Relaxed structures: Pm-3m PrHg(110) on F-43m CdSe(110)

4 cells of PrHg(110) on 3 of CdSe(110), with [001] along [1-1-2]; the film is strained by −2.2% and −2.2% in the plane and +2.5% along its normal. The learned potential PET-MAD placed the film on the substrate, for up to three pairs of terminations. DFT then relaxed up to 6 Å on each side of the interface, with the rest of the substrate held and the rest of the film rigid, and the same atoms of each slab alone.

The strained slab of Pm-3m PrHg(110) alone (20 Hg and 20 Pr atoms), relaxed in r2SCAN+rVV10:
40
Lattice="4.3211 6.1109 0 -8.6421 6.1109 0 0 0 25.6" pbc="T T F"
Pr -2.013 3.108 7.122
Pr -4.174 9.219 7.122
Hg 1.202 3.362 7.311
Hg -3.342 6.103 7.311
Hg 3.14 6.103 7.312
Pr -6.6 6.352 7.344
Pr -0.119 6.352 7.345
Hg -0.959 9.473 7.311
Hg -1.261 4.584 9.841
Hg -5.314 8.019 9.842
Hg 1.168 8.019 9.842
Hg -3.421 10.695 9.841
Pr 0.091 1.62 9.997
Pr -4.494 4.863 10.023
Pr 1.987 4.863 10.023
Pr -2.069 7.731 9.998
Pr -2.186 3.231 12.732
Hg 1.055 3.231 12.732
Pr -6.507 6.286 12.732
Hg -3.266 6.286 12.732
Pr -0.025 6.286 12.732
Hg 3.215 6.286 12.732
Pr -4.347 9.342 12.732
Hg -1.106 9.342 12.732
Pr -0.023 1.692 15.484
Pr -4.344 4.747 15.484
Pr 2.137 4.747 15.484
Pr -2.184 7.803 15.484
Hg -1.08 4.764 15.909
Hg -5.401 7.82 15.909
Hg 1.08 7.82 15.909
Hg -3.241 10.875 15.909
Hg 1.07 3.224 18.218
Hg -3.251 6.279 18.218
Hg 3.23 6.279 18.218
Hg -1.091 9.335 18.218
Pr -2.171 3.224 18.648
Pr -6.493 6.279 18.648
Pr -0.011 6.279 18.648
Pr -4.332 9.335 18.648
